Relaxed structures from a DFT study of B on Si's site next to a vacancy of N in Si2N2O (Cmc21)

They can include metastable forms, forms that only their symmetry keeps from distorting, and reference structures, such as a clean host or a free molecule. Many lattices were held, and may come from another functional. Learned potentials proposed many of the starting structures, and made any amorphous part.

A supercell with the defect (1 B, 63 N, 32 O and 63 Si atoms), relaxed in r2SCAN:
159
Lattice="4.4423 8.2515 -9.7118 -4.4423 -8.2515 -9.7118 -13.327 -2.7505 0" pbc="T T T"
N -1.943 -0.679 -18.665
Si -11.748 -3.581 -16.979
Si -10.458 -0.839 -16.968
Si -7.302 -0.786 -17.015
Si -1.573 -0.82 -16.99
O -13.327 -3.89 -16.741
O -8.872 -1.121 -16.747
N -6.375 -2.034 -16.255
N -6.952 0.756 -16.301
N -11.351 -2.096 -16.19
N -2.503 -2.05 -16.226
N -1.954 0.688 -16.237
Si -7.304 -4.668 -14.574
Si -6.01 -1.904 -14.577
Si -1.566 0.823 -14.563
Si -7.317 0.858 -14.612
Si -10.451 -4.68 -14.544
Si -11.742 -1.964 -14.509
Si -2.865 -1.912 -14.549
Si -10.474 0.791 -14.529
O -8.877 -4.354 -14.322
O -4.438 -1.583 -14.31
O -8.896 1.129 -14.339
O 0.009 1.126 -14.314
N -6.403 2.111 -13.863
N -10.811 -6.205 -13.819
N -6.384 -3.419 -13.825
N -2.503 -3.422 -13.792
N -6.937 -0.652 -13.841
N -1.915 -0.689 -13.795
N -2.495 2.067 -13.819
N -11.357 -3.461 -13.722
N -10.847 -0.713 -13.739
Si -10.44 -6.388 -12.16
Si -7.307 -6.344 -12.152
Si -7.315 -0.804 -12.164
Si -6.017 1.945 -12.181
Si -6.034 -3.575 -12.146
Si -2.884 -3.578 -12.123
Si -10.47 -0.879 -12.056
Si -1.534 -0.843 -12.119
Si -2.867 1.914 -12.147
Si -1.576 4.663 -12.146
Si 1.572 4.655 -12.118
Si -11.682 -3.651 -12.018
O -8.867 -6.74 -11.914
O -4.46 -3.907 -11.883
O -8.877 -1.142 -11.88
O -4.447 1.594 -11.934
O -0.005 4.346 -11.886
O -13.288 -3.933 -11.825
N -15.279 -7.571 -11.368
N -11.399 -7.602 -11.416
N -6.985 -4.817 -11.402
N -6.399 -2.057 -11.407
N -2.501 -2.069 -11.374
N -6.944 0.707 -11.408
N -1.929 0.679 -11.389
N -6.372 3.444 -11.395
N -2.504 3.426 -11.39
N 1.958 6.17 -11.375
N -10.747 -4.919 -11.308
N -10.861 0.647 -11.345
N -11.305 -2.166 -11.217
B -10.186 -5.119 -9.94
Si -11.763 -7.409 -9.753
Si -16.2 -10.175 -9.7
Si -14.9 -7.429 -9.696
Si -6.016 -7.42 -9.712
Si -7.404 -4.689 -9.734
Si -6.062 -1.934 -9.727
Si -2.895 -1.939 -9.705
Si -10.466 0.818 -9.685
Si -7.315 0.843 -9.728
Si -1.582 0.82 -9.711
Si -6.013 3.583 -9.716
Si -2.866 3.583 -9.716
Si -1.573 6.337 -9.724
Si 1.577 6.326 -9.705
O -13.326 -7.092 -9.465
O -9.029 -4.481 -9.538
Si -11.735 -2.01 -9.525
O -4.48 -1.676 -9.461
O -8.89 1.158 -9.473
O -4.44 3.905 -9.466
O 0.002 6.656 -9.478
O -4.445 -7.094 -9.445
O -0.003 1.091 -9.442
N -10.795 -6.127 -9.072
N -11.373 -8.908 -8.977
N -6.964 -6.184 -8.973
N -6.511 -3.428 -8.968
N -6.951 -0.669 -8.969
N -2.006 -0.675 -8.957
N -6.388 2.076 -8.958
N -2.488 2.077 -8.959
N -1.945 4.831 -8.962
N -15.271 -8.94 -8.935
N -2.486 -3.436 -8.941
N -10.816 -0.684 -8.9
N -6.938 4.82 -8.945
N 1.943 4.821 -8.938
Si -10.457 -6.245 -7.365
Si -11.743 -3.437 -7.433
Si -7.319 -6.326 -7.293
Si -6.042 -3.578 -7.311
Si -2.871 -3.59 -7.272
Si -7.303 -0.818 -7.289
Si -1.575 -0.829 -7.301
Si -6.011 1.93 -7.282
Si -2.861 1.93 -7.286
Si -1.573 4.695 -7.288
Si 1.571 4.693 -7.264
O -13.305 -3.865 -7.175
Si -10.436 -0.781 -7.235
O -8.902 -6.617 -7.07
O -4.46 -3.888 -7.096
O -8.87 -1.131 -7
O -4.436 1.61 -7.043
O -0.001 4.363 -7.026
N -10.826 -4.719 -6.639
N -15.311 -7.598 -6.491
N -6.938 -4.823 -6.538
N -6.382 -2.069 -6.546
N -2.465 -2.085 -6.516
N -11.376 -2.014 -6.509
N -10.81 0.726 -6.502
N -6.932 0.685 -6.531
N -1.943 0.678 -6.531
N -6.392 3.428 -6.508
N -2.494 3.445 -6.536
Si -7.316 -4.677 -4.868
Si -10.473 -4.63 -4.931
Si -6.011 -1.935 -4.871
Si -7.311 0.817 -4.86
Si -1.575 0.821 -4.858
Si -11.758 -1.905 -4.847
Si -2.857 -1.939 -4.846
Si -10.454 0.848 -4.828
O -8.893 -4.343 -4.661
O -4.436 -1.618 -4.623
O -8.877 1.156 -4.587
O -0.006 1.153 -4.607
N -11.379 -3.415 -4.112
N -6.387 -3.441 -4.109
N -2.496 -3.447 -4.077
N -10.841 -0.663 -4.086
N -6.947 -0.701 -4.117
N -1.943 -0.688 -4.096
N -2.492 2.07 -4.11
Si -11.747 -3.574 -2.437
Si -7.328 -0.857 -2.447
Si -10.47 -0.826 -2.417
Si -1.562 -0.838 -2.424
O -13.316 -3.919 -2.192
O -8.9 -1.175 -2.187
N -11.398 -2.066 -1.666
N -6.392 -2.08 -1.683
N -1.92 0.682 -1.678
